Relaxed crystal structures

LiAg3TiTe4 (P-43m), relaxed in r2SCAN+rVV10:
{"group": "P-43m", "cell": {"a": 6.391}, "sites": [["Li", "1a", 0, 0, 0], ["Ag", "3c", 0, 0.5, 0.5], ["Ti", "1b", 0.5, 0.5, 0.5], ["Te", "4e", 0.2577, 0.2577, 0.2577]]}

YAgTe2 (P3m1), relaxed in r2SCAN+rVV10:
{"group": "P3m1", "cell": {"a": 4.46, "c": 7.273}, "sites": [["Y", "1a", 0, 0, 0], ["Te", "1b", "1/3", "2/3", 0.2474], ["Te", "1c", "2/3", "1/3", 0.7769], ["Ag", "1c", "2/3", "1/3", 0.4008]]}

AgTeI (P41), relaxed in r2SCAN+rVV10:
{"group": "P4_1", "cell": {"a": 9.018, "c": 4.966}, "sites": [["Te", "4a", 0.1395, 0.1409, 0.72], ["Ag", "4a", 0.333, 0.0021, 0.0886], ["I", "4a", 0.508, 0.7836, -0.1356]]}

AgTeI (P4122), relaxed in r2SCAN+rVV10:
{"group": "P4_122", "cell": {"a": 9.02, "c": 4.959}, "sites": [["Te", "4c", 0.1402, 0.1402, 0.375], ["Ag", "4a", 0, 0.3328, 0], ["I", "4b", 0.5, 0.2167, 0]]}

AgTeBr (P41), relaxed in r2SCAN+rVV10:
{"group": "P4_1", "cell": {"a": 8.488, "c": 5.119}, "sites": [["Te", "4a", 0.1427, 0.1522, 0.72], ["Ag", "4a", 0.3445, 0.012, 0.0738], ["Br", "4a", 0.5225, 0.784, 0.8965]]}

AgTe3I (Pma2), relaxed in r2SCAN+rVV10:
{"group": "Pma2", "cell": {"a": 13.107, "b": 5.684, "c": 4.663}, "sites": [["Te", "2a", 0, 0, 0.265], ["Te", "4d", 0.0807, 0.33, 0.9021], ["Ag", "2c", 0.25, 0.5479, 0.1814], ["I", "2c", 0.25, 0.8374, 0.661]]}

AgTe2Br (C2), relaxed in r2SCAN+rVV10:
{"group": "C2", "cell": {"a": 16.879, "b": 5.197, "c": 5.88, "beta": 91.2}, "sites": [["Ag", "4c", 0.8986, 0, 0.2253], ["Te", "4c", 0.788, 0.6114, 0.2707], ["Te", "4c", 0.8497, 0.3561, 0.8917], ["Br", "2a", 0, 0.6826, 0], ["Br", "2b", 0, 0.237, 0.5]]}

Ag2Te4IBr (C2), relaxed in r2SCAN+rVV10:
{"group": "C2", "cell": {"a": 16.991, "b": 5.206, "c": 6.087, "beta": 90.59}, "sites": [["Ag", "4c", 0.8968, 0, 0.2099], ["Te", "4c", 0.7864, 0.6134, 0.2647], ["Te", "4c", 0.8486, 0.3614, 0.8939], ["Br", "2a", 0, 0.684, 0], ["I", "2b", 0, 0.2422, 0.5]]}

AgTe2I (C2), relaxed in r2SCAN+rVV10:
{"group": "C2", "cell": {"a": 17.38, "b": 5.434, "c": 6.028, "beta": 91.19}, "sites": [["Ag", "4c", 0.893, 0, 0.218], ["Te", "4c", 0.7865, 0.622, 0.2623], ["Te", "4c", 0.8467, 0.3533, 0.9015], ["I", "2a", 0, 0.6865, 0], ["I", "2b", 0, 0.2316, 0.5]]}

Ag2Te4ICl (C2), relaxed in r2SCAN+rVV10:
{"group": "C2", "cell": {"a": 16.717, "b": 5.092, "c": 6.116, "beta": 90.37}, "sites": [["Ag", "4c", 0.9007, 0, 0.1999], ["Te", "4c", 0.7864, 0.6126, 0.2664], ["Te", "4c", 0.8497, 0.37, 0.8911], ["Cl", "2a", 0, 0.6854, 0], ["I", "2b", 0, 0.2509, 0.5]]}

Ag2Te4IBr (P1), relaxed in r2SCAN+rVV10:
{"group": "P1", "cell": {"a": 9.069, "b": 6.79, "c": 4.713, "alpha": 91.18, "beta": 90.24, "gamma": 115.86}, "sites": [["Te", "1a", 0.2, 0.2, 0.375], ["Te", "1a", 0.9428, 0.2216, 0.6891], ["Te", "1a", 0.7882, 0.7906, 0.8622], ["Te", "1a", 0.0486, 0.7699, 0.1779], ["Ag", "1a", 0.2959, -0.0168, 0.7836], ["Ag", "1a", 0.6827, -0.0238, 0.3042], ["I", "1a", 0.5847, 0.2857, 0.08], ["Br", "1a", 0.4039, 0.7018, 0.5641]]}

Ag2Te4IBr (C2), relaxed in r2SCAN+rVV10:
{"group": "C2", "cell": {"a": 10.144, "b": 12.901, "c": 4.549, "beta": 117.12}, "sites": [["Te", "4c", 0.1323, 0.104, 0.4632], ["Te", "4c", 0.1347, 0.9012, 0.3085], ["Ag", "4c", 0.3136, -0.0085, 0.0491], ["I", "2b", 0, 0.6437, 0.5], ["Br", "2a", 0, 0.3526, 0]]}
